Relaxed structures: Pm-3m SmRh(110) on Fm-3m ZrO2(110)

1 cell of SmRh(110) on 1 of ZrO2(110), with [001] along [1-10]; the film is strained by +3.6% and +3.6% in the plane and −3.5% along its normal. The learned potential PET-MAD placed the film on the substrate, for up to three pairs of terminations. DFT then relaxed up to 6 Å on each side of the interface, with the rest of the substrate held and the rest of the film rigid, and the same atoms of each slab alone.

The interface (22 O, 5 Rh, 5 Sm and 11 Zr atoms), relaxed in r2SCAN+rVV10:
43
Lattice="3.5926 0 0 0 5.0807 0 0 0 43.2" pbc="T T F"
O 1.797 1.227 6.981
O 1.796 3.863 6.981
Zr 0.001 5.079 7.244
Zr 1.798 2.539 8.635
O 0.001 1.272 8.818
O 0.002 3.796 8.817
O 1.797 1.271 10.611
O 1.797 3.819 10.611
Zr 0 0 10.685
O 0 1.27 12.4
Zr 1.796 2.54 12.4
O 0 3.811 12.4
Zr 0 0 14.196
O 1.796 1.27 14.196
O 1.796 3.811 14.196
O 0 1.27 15.992
Zr 1.796 2.54 15.992
O 0 3.811 15.992
Zr 0 0 17.789
O 1.796 1.27 17.789
O 1.796 3.811 17.789
O 0 1.27 19.585
Zr 1.796 2.54 19.585
O 0 3.811 19.585
Zr 0 0.007 21.36
O 1.797 1.343 21.383
O 1.797 3.884 21.381
O 0 1.228 23.171
Zr 1.796 2.533 23.218
O 0 3.751 23.173
Zr 0 5.072 24.89
O 1.796 1.299 24.99
O 1.796 3.84 24.992
Sm 1.796 2.548 26.955
Rh 3.592 0.004 27.555
Rh 3.592 2.549 29.483
Sm 1.796 0.01 29.574
Rh 3.592 0.01 31.853
Sm 1.796 2.551 31.853
Sm 1.802 0.01 34.11
Rh 3.592 2.549 34.205
Rh 0.003 0.004 36.184
Sm 1.799 2.553 36.402

The strained slab of Pm-3m SmRh(110) alone (5 Rh and 5 Sm atoms), relaxed in r2SCAN+rVV10:
10
Lattice="3.5926 0 0 0 5.0807 0 0 0 22.4" pbc="T T F"
Sm 1.794 2.498 6.464
Rh 3.59 4.681 6.773
Rh 3.59 2.471 8.826
Sm 1.793 5.044 8.867
Rh 3.589 0.019 11.201
Sm 1.792 2.559 11.201
Sm 1.798 0.019 13.459
Rh 3.589 2.558 13.554
Rh 0 0.013 15.533
Sm 1.796 2.561 15.751
